Relaxed crystal structures

Mg2TiO3 (P-3m1), relaxed in r2SCAN:
{"group": "P-3m1", "cell": {"a": 2.938, "c": 7.623}, "sites": [["Ti", "1a", 0, 0, 0], ["O", "2d", "1/3", "2/3", 0.1841], ["Mg", "2d", "1/3", "2/3", 0.66], ["O", "1b", 0, 0, 0.5]]}

Mg2TaON2 (P63/mmc), relaxed in r2SCAN:
{"group": "P6_3/mmc", "cell": {"a": 3, "c": 15.403}, "sites": [["Ta", "2b", 0, 0, 0.25], ["O", "2a", 0, 0, 0], ["N", "4f", "1/3", "2/3", 0.1658], ["Mg", "4f", "1/3", "2/3", 0.5788]]}

Mg2TaON2 (P-3m1), relaxed in r2SCAN:
{"group": "P-3m1", "cell": {"a": 3.026, "c": 7.605}, "sites": [["Ta", "1a", 0, 0, 0], ["N", "2d", "1/3", "2/3", 0.1666], ["Mg", "2d", "1/3", "2/3", 0.6592], ["O", "1b", 0, 0, 0.5]]}

Mg4Ti2O3N3 (P-3m1), relaxed in r2SCAN:
{"group": "P-3m1", "cell": {"a": 2.987, "c": 14.74}, "sites": [["N", "1a", 0, 0, 0], ["Ti", "2d", "1/3", "2/3", 0.0842], ["N", "2d", "1/3", "2/3", 0.838], ["Mg", "2c", 0, 0, 0.253], ["O", "2d", "1/3", "2/3", 0.3356], ["Mg", "2d", "1/3", "2/3", 0.5822], ["O", "1b", 0, 0, 0.5]]}

Mg6Ti3O5N4 (P-3m1), relaxed in r2SCAN:
{"group": "P-3m1", "cell": {"a": 2.986, "c": 22.024}, "sites": [["Ti", "1a", 0, 0, 0], ["N", "2d", "1/3", "2/3", 0.0557], ["Ti", "2d", "1/3", "2/3", 0.8882], ["N", "2c", 0, 0, 0.1637], ["Mg", "2d", "1/3", "2/3", 0.2247], ["O", "2d", "1/3", "2/3", 0.7201], ["Mg", "2c", 0, 0, 0.3349], ["O", "2d", "1/3", "2/3", 0.3899], ["Mg", "2d", "1/3", "2/3", 0.555], ["O", "1b", 0, 0, 0.5]]}

Mg6Ti2TaO5N4 (P-3m1), relaxed in r2SCAN:
{"group": "P-3m1", "cell": {"a": 3.001, "c": 22.17}, "sites": [["Ta", "1a", 0, 0, 0], ["N", "2d", "1/3", "2/3", 0.0598], ["Ti", "2d", "1/3", "2/3", 0.8851], ["N", "2c", 0, 0, 0.1664], ["Mg", "2d", "1/3", "2/3", 0.227], ["O", "2d", "1/3", "2/3", 0.7182], ["Mg", "2c", 0, 0, 0.3363], ["O", "2d", "1/3", "2/3", 0.3909], ["Mg", "2d", "1/3", "2/3", 0.5546], ["O", "1b", 0, 0, 0.5]]}

Mg6Ti2VO5N4 (P2/c), relaxed in r2SCAN:
{"group": "P2/c", "cell": {"a": 21.893, "b": 2.99, "c": 5.173, "beta": 90.08}, "sites": [["Mg", "4g", 0.2231, 0.2489, 0.0818], ["Mg", "4g", 0.334, 0.25, 0.7491], ["Mg", "4g", 0.4447, 0.25, 0.4164], ["Ti", "4g", 0.109, 0.2607, 0.4158], ["V", "2e", 0, 0.7865, 0.25], ["O", "2f", 0.5, 0.75, 0.25], ["O", "4g", 0.2787, 0.2501, 0.4154], ["O", "4g", 0.3893, 0.25, 0.0827], ["N", "4g", 0.0554, 0.2629, 0.0811], ["N", "4g", 0.1616, 0.2512, 0.748]]}

Mg8Ti4O7N5 (C2/m), relaxed in r2SCAN:
{"group": "C2/m", "cell": {"a": 9.908, "b": 2.976, "c": 15.6, "beta": 99.78}, "sites": [["N", "2a", 0, 0, 0], ["N", "4i", 0.7498, 0, 0.0841], ["N", "4i", 0.5056, 0, 0.1645], ["O", "4i", 0.2518, 0, 0.252], ["O", "4i", 0.0012, 0, 0.336], ["O", "4i", 0.7508, 0, 0.4174], ["O", "2d", 0, 0.5, 0.5], ["Ti", "4i", 0.3737, 0, 0.0434], ["Ti", "4i", 0.121, 0, 0.1199], ["Mg", "4i", 0.8786, 0, 0.2125], ["Mg", "4i", 0.6267, 0, 0.2932], ["Mg", "4i", 0.3765, 0, 0.3768], ["Mg", "4i", 0.1253, 0, 0.4587]]}

Mg13Ti5O12N6 (C2/m), relaxed in r2SCAN:
{"group": "C2/m", "cell": {"a": 9.907, "b": 2.978, "c": 22.977, "beta": 92.36}, "sites": [["Ti", "2a", 0, 0, 0], ["Ti", "4i", 0.2805, 0, 0.0556], ["Ti", "4i", 0.5573, 0, 0.1079], ["Mg", "4i", 0.8306, 0, 0.1696], ["Mg", "4i", 0.1095, 0, 0.2238], ["Mg", "4i", 0.3875, 0, 0.2797], ["Mg", "4i", 0.6657, 0, 0.3345], ["Mg", "4i", 0.9438, 0, 0.3898], ["Mg", "4i", 0.2219, 0, 0.4449], ["Mg", "2d", 0, 0.5, 0.5], ["N", "4i", 0.6383, 0, 0.0283], ["N", "4i", 0.9167, 0, 0.0844], ["N", "4i", 0.188, 0, 0.1372], ["O", "4i", 0.4709, 0, 0.1963], ["O", "4i", 0.7492, 0, 0.2523], ["O", "4i", 0.0266, 0, 0.3068], ["O", "4i", 0.3048, 0, 0.3623], ["O", "4i", 0.5828, 0, 0.4172], ["O", "4i", 0.861, 0, 0.4725]]}

Mg14Ti7O12N9 (P-3m1), relaxed in r2SCAN:
{"group": "P-3m1", "cell": {"a": 2.985, "c": 51.359}, "sites": [["Ti", "1a", 0, 0, 0], ["N", "2d", "1/3", "2/3", 0.0237], ["Ti", "2d", "1/3", "2/3", 0.9523], ["N", "2c", 0, 0, 0.0715], ["Ti", "2d", "1/3", "2/3", 0.0956], ["N", "2d", "1/3", "2/3", 0.8822], ["Mg", "2c", 0, 0, 0.144], ["O", "2d", "1/3", "2/3", 0.1677], ["Mg", "2d", "1/3", "2/3", 0.8087], ["O", "2c", 0, 0, 0.2149], ["Mg", "2d", "1/3", "2/3", 0.2385], ["O", "2d", "1/3", "2/3", 0.7379], ["Mg", "2c", 0, 0, 0.2857], ["O", "2d", "1/3", "2/3", 0.3093], ["Mg", "2d", "1/3", "2/3", 0.6671], ["O", "2c", 0, 0, 0.3565], ["Mg", "2d", "1/3", "2/3", 0.3801], ["O", "2d", "1/3", "2/3", 0.5964], ["Mg", "2c", 0, 0, 0.4274], ["N", "2d", "1/3", "2/3", 0.4535], ["Ti", "2d", "1/3", "2/3", 0.5242], ["N", "1b", 0, 0, 0.5]]}

Mg14Ti7O12N9 (P-3m1), relaxed in PBEsol:
{"group": "P-3m1", "cell": {"a": 2.979, "c": 51.327}, "sites": [["Ti", "1a", 0, 0, 0], ["N", "2d", "1/3", "2/3", 0.0235], ["Ti", "2d", "1/3", "2/3", 0.9527], ["N", "2c", 0, 0, 0.0708], ["Ti", "2d", "1/3", "2/3", 0.0946], ["N", "2d", "1/3", "2/3", 0.8831], ["Mg", "2c", 0, 0, 0.1431], ["O", "2d", "1/3", "2/3", 0.1668], ["Mg", "2d", "1/3", "2/3", 0.8095], ["O", "2c", 0, 0, 0.2142], ["Mg", "2d", "1/3", "2/3", 0.238], ["O", "2d", "1/3", "2/3", 0.7384], ["Mg", "2c", 0, 0, 0.2854], ["O", "2d", "1/3", "2/3", 0.309], ["Mg", "2d", "1/3", "2/3", 0.6672], ["O", "2c", 0, 0, 0.3564], ["Mg", "2d", "1/3", "2/3", 0.3802], ["O", "2d", "1/3", "2/3", 0.5962], ["Mg", "2c", 0, 0, 0.4277], ["N", "2d", "1/3", "2/3", 0.4538], ["Ti", "2d", "1/3", "2/3", 0.5239], ["N", "1b", 0, 0, 0.5]]}

Mg14Ti7O12N9 (P3m1), relaxed in r2SCAN:
{"group": "P3m1", "cell": {"a": 2.986, "c": 51.321}, "sites": [["Mg", "1a", 0, 0, 0], ["N", "1b", "1/3", "2/3", 0.0263], ["Ti", "1c", "2/3", "1/3", 0.0484], ["N", "1a", 0, 0, 0.0725], ["Ti", "1b", "1/3", "2/3", 0.0965], ["N", "1c", "2/3", "1/3", 0.1204], ["Ti", "1a", 0, 0, 0.1444], ["N", "1b", "1/3", "2/3", 0.1666], ["Mg", "1c", "2/3", "1/3", 0.1928], ["O", "1a", 0, 0, 0.2165], ["Mg", "1b", "1/3", "2/3", 0.2401], ["O", "1c", "2/3", "1/3", 0.2637], ["Mg", "1a", 0, 0, 0.2873], ["O", "1b", "1/3", "2/3", 0.311], ["Mg", "1c", "2/3", "1/3", 0.3346], ["O", "1a", 0, 0, 0.3582], ["Mg", "1b", "1/3", "2/3", 0.3818], ["O", "1c", "2/3", "1/3", 0.4054], ["Mg", "1a", 0, 0, 0.429], ["O", "1b", "1/3", "2/3", 0.4526], ["Mg", "1c", "2/3", "1/3", 0.4763], ["O", "1a", 0, 0, 0.4999], ["Mg", "1b", "1/3", "2/3", 0.5235], ["O", "1c", "2/3", "1/3", 0.5471], ["Mg", "1a", 0, 0, 0.5707], ["O", "1b", "1/3", "2/3", 0.5943], ["Mg", "1c", "2/3", "1/3", 0.618], ["O", "1a", 0, 0, 0.6416], ["Mg", "1b", "1/3", "2/3", 0.6652], ["O", "1c", "2/3", "1/3", 0.6888], ["Mg", "1a", 0, 0, 0.7124], ["O", "1b", "1/3", "2/3", 0.736], ["Mg", "1c", "2/3", "1/3", 0.7597], ["N", "1a", 0, 0, 0.7859], ["Ti", "1b", "1/3", "2/3", 0.8082], ["N", "1c", "2/3", "1/3", 0.8322], ["Ti", "1a", 0, 0, 0.8562], ["N", "1b", "1/3", "2/3", 0.8799], ["Ti", "1c", "2/3", "1/3", 0.9037], ["N", "1a", 0, 0, 0.9276], ["Ti", "1b", "1/3", "2/3", 0.9516], ["N", "1c", "2/3", "1/3", 0.9739]]}
